Relaxed structures: I-42d CuAlS2(101) on P-3m1 HfS2(0001)

3 cells of CuAlS2(101) on 8 of HfS2(0001), with [11-1] along [1-100]; the film is strained by +0.6% and −2.1% in the plane and +0.7% along its normal. The learned potential PET-MAD placed the film on the substrate, for up to three pairs of terminations. DFT then relaxed up to 6 Å on each side of the interface, with the rest of the substrate held and the rest of the film rigid, and the same atoms of each slab alone.

The strained slab of I-42d CuAlS2(101) alone (24 Al, 24 Cu and 48 S atoms), relaxed in r2SCAN+rVV10:
96
Lattice="0 6.287 0 -14.5193 0 0 0 0 32" pbc="T T F"
S -12.068 1.395 7.004
S -7.228 3.49 7.004
S -2.388 5.586 7.004
Cu -14.028 1.96 7.563
Cu -9.188 4.056 7.563
Cu -4.348 6.152 7.563
Cu -7.947 1.79 8.24
Cu -3.107 3.886 8.24
Cu -12.787 5.981 8.24
S -6.201 0.291 8.545
S -1.361 2.387 8.545
S -11.04 4.482 8.545
Al -1.815 0.184 8.959
Al -11.495 2.28 8.959
Al -6.655 4.376 8.959
S -9.556 1.292 9.675
S -4.716 3.388 9.675
S -14.395 5.483 9.675
Al -5.097 1.25 10.283
Al -0.257 3.346 10.283
Al -9.937 5.442 10.283
S -3.159 0.242 10.81
S -12.838 2.338 10.81
S -7.998 4.434 10.81
Cu -13.329 0.195 11.443
Cu -8.49 2.29 11.443
Cu -3.65 4.386 11.443
S -6.52 1.265 12.033
S -1.68 3.36 12.033
S -11.359 5.456 12.033
Cu -2.176 1.208 12.638
Cu -11.856 3.304 12.638
Cu -7.016 5.399 12.638
S -0.227 0.18 13.252
S -9.907 2.276 13.252
S -5.067 4.372 13.252
Al -10.406 0.163 13.811
Al -5.566 2.258 13.811
Al -0.726 4.354 13.811
S -3.641 1.226 14.398
S -13.321 3.322 14.398
S -8.481 5.417 14.398
Al -13.784 1.212 15.012
Al -8.944 3.308 15.012
Al -4.104 5.403 15.012
S -11.847 0.188 15.552
S -7.007 2.284 15.552
S -2.167 4.38 15.552
Cu -7.499 0.149 16.2
Cu -2.66 2.245 16.2
Cu -12.339 4.34 16.2
S -0.691 1.221 16.769
S -10.371 3.317 16.769
S -5.531 5.412 16.769
Cu -10.872 1.173 17.379
Cu -6.032 3.269 17.379
Cu -1.192 5.364 17.379
S -8.923 0.146 17.993
S -4.083 2.241 17.993
S -13.762 4.337 17.993
Al -4.582 0.128 18.552
Al -14.261 2.224 18.552
Al -9.422 4.319 18.552
S -12.337 1.191 19.139
S -7.497 3.287 19.139
S -2.657 5.383 19.139
Al -7.96 1.177 19.753
Al -3.12 3.273 19.753
Al -12.8 5.369 19.753
S -6.031 0.136 20.284
S -1.191 2.232 20.284
S -10.87 4.327 20.284
Cu -1.606 0.09 20.987
Cu -11.285 2.186 20.987
Cu -6.445 4.282 20.987
S -9.35 1.109 21.521
S -4.51 3.205 21.521
S -14.19 5.301 21.521
Cu -5.196 1.054 22.206
Cu -0.356 3.15 22.206
Cu -10.036 5.246 22.206
S -3.172 0.048 22.642
S -12.851 2.144 22.642
S -8.012 4.239 22.642
Al -13.246 0.002 23.357
Al -8.407 2.098 23.357
Al -3.567 4.193 23.357
Al -1.646 1.125 23.825
Al -11.326 3.221 23.825
Al -6.486 5.316 23.825
S -6.492 1.197 24.067
S -1.652 3.293 24.067
S -11.331 5.388 24.067
S -0.189 0.064 24.998
S -9.868 2.16 24.998
S -5.028 4.256 24.998

The interface (24 Al, 24 Cu, 32 Hf and 112 S atoms), relaxed in r2SCAN+rVV10:
192
Lattice="0 6.287 0 -14.5193 0 0 0 0 56" pbc="T T F"
S -12.706 1.04 7.299
S -9.076 1.04 7.299
S -5.446 1.04 7.299
S -1.817 1.04 7.299
S -10.891 4.183 7.299
S -7.261 4.183 7.299
S -3.632 4.183 7.299
S -0.002 4.183 7.299
Hf -12.71 3.13 8.735
Hf -9.08 3.13 8.735
Hf -5.45 3.13 8.735
Hf -1.82 3.13 8.735
Hf -10.895 6.273 8.735
Hf -7.265 6.273 8.735
Hf -3.635 6.273 8.735
Hf -0.005 6.273 8.735
S -10.893 2.088 10.169
S -7.263 2.088 10.169
S -3.633 2.088 10.169
S -0.003 2.088 10.169
S -12.708 5.232 10.169
S -9.078 5.232 10.169
S -5.448 5.232 10.169
S -1.818 5.232 10.169
S -12.704 1.048 13.18
S -9.075 1.048 13.18
S -5.445 1.048 13.18
S -1.815 1.048 13.18
S -10.89 4.191 13.18
S -7.26 4.191 13.18
S -3.63 4.191 13.18
S 0 4.191 13.18
Hf -10.89 0 14.616
Hf -7.26 0 14.616
Hf -3.63 0 14.616
Hf 0 0 14.616
Hf -12.704 3.143 14.616
Hf -9.075 3.143 14.616
Hf -5.445 3.143 14.616
Hf -1.815 3.143 14.616
S -10.89 2.096 16.052
S -7.26 2.096 16.052
S -3.63 2.096 16.052
S 0 2.096 16.052
S -12.704 5.239 16.052
S -9.075 5.239 16.052
S -5.445 5.239 16.052
S -1.815 5.239 16.052
S -12.704 1.048 19.065
S -9.075 1.048 19.065
S -5.445 1.048 19.065
S -1.815 1.048 19.065
S -10.89 4.191 19.065
S -7.26 4.191 19.065
S -3.63 4.191 19.065
S 0 4.191 19.065
Hf -10.89 0 20.501
Hf -7.26 0 20.501
Hf -3.63 0 20.501
Hf 0 0 20.501
Hf -12.704 3.143 20.501
Hf -9.075 3.143 20.501
Hf -5.445 3.143 20.501
Hf -1.815 3.143 20.501
S -10.89 2.096 21.937
S -7.26 2.096 21.937
S -3.63 2.096 21.937
S 0 2.096 21.937
S -12.704 5.239 21.937
S -9.075 5.239 21.937
S -5.445 5.239 21.937
S -1.815 5.239 21.937
S -12.718 1.054 24.915
S -9.065 1.06 24.93
S -5.453 1.056 24.929
S -1.812 1.055 24.93
S -10.878 4.198 24.913
S -7.264 4.208 24.938
S -3.631 4.195 24.928
S -0.014 4.199 24.926
Hf -10.894 0.013 26.343
Hf -12.706 3.156 26.343
Hf -7.261 0.014 26.384
Hf -3.633 0.005 26.359
Hf -0.004 0.005 26.369
Hf -1.819 3.149 26.377
Hf -9.078 3.154 26.373
Hf -5.448 3.153 26.363
S -14.514 2.106 27.816
S -10.906 2.105 27.783
S -7.256 2.114 27.814
S -3.631 2.092 27.794
S -12.69 5.242 27.773
S -1.822 5.245 27.811
S -9.089 5.252 27.817
S -5.446 5.253 27.807
S -9.284 1.498 30.699
S -4.464 3.618 30.716
S -14.187 5.719 30.725
S -12.601 2.518 31.647
S -2.918 0.423 31.65
S -7.75 4.598 31.656
Al -4.634 1.772 31.799
Al -14.325 3.86 31.789
Al -9.473 5.942 31.78
Al -13.154 0.48 32.36
Al -8.307 2.56 32.359
Al -3.469 4.674 32.366
S -6.424 1.426 33.043
S -1.59 3.527 33.045
S -11.268 5.623 33.027
Cu -2.056 1.341 33.561
Cu -11.735 3.438 33.556
Cu -6.895 5.528 33.563
S -0.01 0.441 34.183
S -9.692 2.531 34.176
S -4.85 4.63 34.184
Cu -10.201 0.374 34.758
Cu -5.355 2.473 34.763
Cu -0.515 4.571 34.764
S -3.413 1.423 35.415
S -13.091 3.52 35.412
S -8.255 5.614 35.414
Al -13.584 1.404 35.977
Al -8.746 3.495 35.974
Al -3.905 5.593 35.978
S -11.657 0.37 36.562
S -6.818 2.465 36.562
S -1.978 4.561 36.562
Al -7.281 0.356 37.176
Al -2.441 2.451 37.176
Al -12.121 4.547 37.176
S -0.504 1.427 37.716
S -10.183 3.523 37.716
S -5.343 5.619 37.716
Cu -10.676 1.388 38.364
Cu -5.836 3.484 38.364
Cu -0.996 5.58 38.364
S -8.707 0.365 38.933
S -3.867 2.46 38.933
S -13.547 4.556 38.933
Cu -4.369 0.317 39.543
Cu -14.048 2.412 39.543
Cu -9.209 4.508 39.543
S -12.099 1.385 40.157
S -7.259 3.481 40.157
S -2.419 5.576 40.157
Al -7.758 1.367 40.717
Al -2.918 3.463 40.717
Al -12.598 5.559 40.717
S -5.834 0.335 41.303
S -0.994 2.431 41.303
S -10.673 4.526 41.303
Al -1.457 0.321 41.917
Al -11.136 2.417 41.917
Al -6.297 4.512 41.917
S -9.199 1.393 42.457
S -4.359 3.488 42.457
S -14.039 5.584 42.457
Cu -4.852 1.354 43.105
Cu -0.012 3.449 43.105
Cu -9.692 5.545 43.105
S -2.884 0.33 43.674
S -12.563 2.426 43.674
S -7.723 4.521 43.674
Cu -13.069 0.282 44.291
Cu -8.229 2.377 44.291
Cu -3.389 4.473 44.291
S -6.272 1.354 44.889
S -1.432 3.45 44.889
S -11.111 5.546 44.889
Al -1.931 1.34 45.449
Al -11.611 3.436 45.449
Al -6.771 5.531 45.449
S -0.037 0.242 46.027
S -9.716 2.338 46.027
S -4.877 4.433 46.027
Al -10.23 0.245 46.761
Al -5.391 2.34 46.761
Al -0.551 4.436 46.761
S -3.439 1.186 47.143
S -13.118 3.282 47.143
S -8.278 5.378 47.143
Cu -13.035 1.014 47.471
Cu -8.195 3.11 47.471
Cu -3.356 5.206 47.471
Cu -7.348 0.737 48.107
Cu -2.508 2.832 48.107
Cu -12.187 4.928 48.107
S -11.279 0.447 48.711
S -6.439 2.542 48.711
S -1.599 4.638 48.711

The strained slab of I-42d CuAlS2(101) alone (24 Al, 24 Cu and 48 S atoms), relaxed in r2SCAN+rVV10:
96
Lattice="0 6.287 0 -14.5193 0 0 0 0 32" pbc="T T F"
S -9.265 1.501 6.971
S -4.426 3.598 6.97
S -14.105 5.693 6.971
S -2.909 0.424 7.975
S -12.589 2.519 7.976
S -7.748 4.616 7.975
Al -4.621 1.782 8.102
Al -14.3 3.877 8.102
Al -9.46 5.972 8.102
Al -13.147 0.473 8.643
Al -8.307 2.569 8.643
Al -3.468 4.664 8.642
S -6.419 1.44 9.335
S -1.579 3.535 9.336
S -11.259 5.631 9.336
Cu -2.037 1.352 9.873
Cu -11.716 3.448 9.873
Cu -6.876 5.544 9.873
S -14.517 0.437 10.474
S -9.676 2.532 10.474
S -4.836 4.628 10.474
Cu -10.184 0.378 11.058
Cu -5.344 2.474 11.058
Cu -0.505 4.57 11.059
S -3.403 1.424 11.717
S -13.083 3.52 11.717
S -8.243 5.615 11.717
Al -13.57 1.399 12.272
Al -8.73 3.494 12.272
Al -3.89 5.59 12.272
S -11.641 0.369 12.86
S -6.801 2.465 12.86
S -1.962 4.56 12.86
Al -7.264 0.355 13.474
Al -2.425 2.451 13.474
Al -12.104 4.546 13.474
S -0.487 1.427 14.014
S -10.167 3.523 14.014
S -5.327 5.618 14.014
Cu -10.66 1.388 14.662
Cu -5.82 3.483 14.662
Cu -0.98 5.579 14.662
S -8.691 0.364 15.231
S -3.851 2.46 15.231
S -13.531 4.555 15.231
Cu -4.353 0.316 15.841
Cu -14.032 2.412 15.841
Cu -9.192 4.508 15.841
S -12.083 1.384 16.455
S -7.243 3.48 16.455
S -2.403 5.576 16.455
Al -7.742 1.367 17.014
Al -2.902 3.462 17.014
Al -12.582 5.558 17.014
S -5.817 0.334 17.601
S -0.978 2.43 17.601
S -10.657 4.526 17.601
Al -1.441 0.32 18.215
Al -11.12 2.416 18.215
Al -6.28 4.512 18.215
S -9.183 1.392 18.755
S -4.343 3.488 18.755
S -14.023 5.583 18.755
Cu -4.836 1.353 19.403
Cu -14.515 3.449 19.403
Cu -9.676 5.544 19.403
S -2.867 0.329 19.972
S -12.547 2.425 19.972
S -7.707 4.521 19.972
Cu -13.052 0.281 20.589
Cu -8.213 2.377 20.589
Cu -3.373 4.472 20.589
S -6.255 1.354 21.187
S -1.416 3.449 21.187
S -11.095 5.545 21.187
Al -1.915 1.339 21.747
Al -11.594 3.435 21.747
Al -6.755 5.531 21.747
S -0.02 0.241 22.325
S -9.7 2.337 22.325
S -4.86 4.433 22.325
Al -10.214 0.244 23.059
Al -5.374 2.34 23.059
Al -0.535 4.436 23.059
S -3.422 1.186 23.441
S -13.102 3.281 23.441
S -8.262 5.377 23.441
Cu -13.019 1.014 23.769
Cu -8.179 3.109 23.769
Cu -3.339 5.205 23.769
Cu -7.331 0.736 24.405
Cu -2.491 2.832 24.405
Cu -12.171 4.927 24.405
S -11.262 0.446 25.008
S -6.423 2.542 25.008
S -1.583 4.638 25.008
